Relaxed crystal structures

CdZn3S4 (P-43m), relaxed in r2SCAN+rVV10:
{"group": "P-43m", "cell": {"a": 5.489}, "sites": [["Cd", "1a", 0, 0, 0], ["Zn", "3c", 0, 0.5, 0.5], ["S", "4e", 0.2626, 0.2626, 0.2626]]}

BeS (F-43m), relaxed in r2SCAN+rVV10:
{"group": "F-43m", "cell": {"a": 4.858}, "sites": [["Be", "4a", 0, 0, 0], ["S", "4c", 0.25, 0.25, 0.25]]}
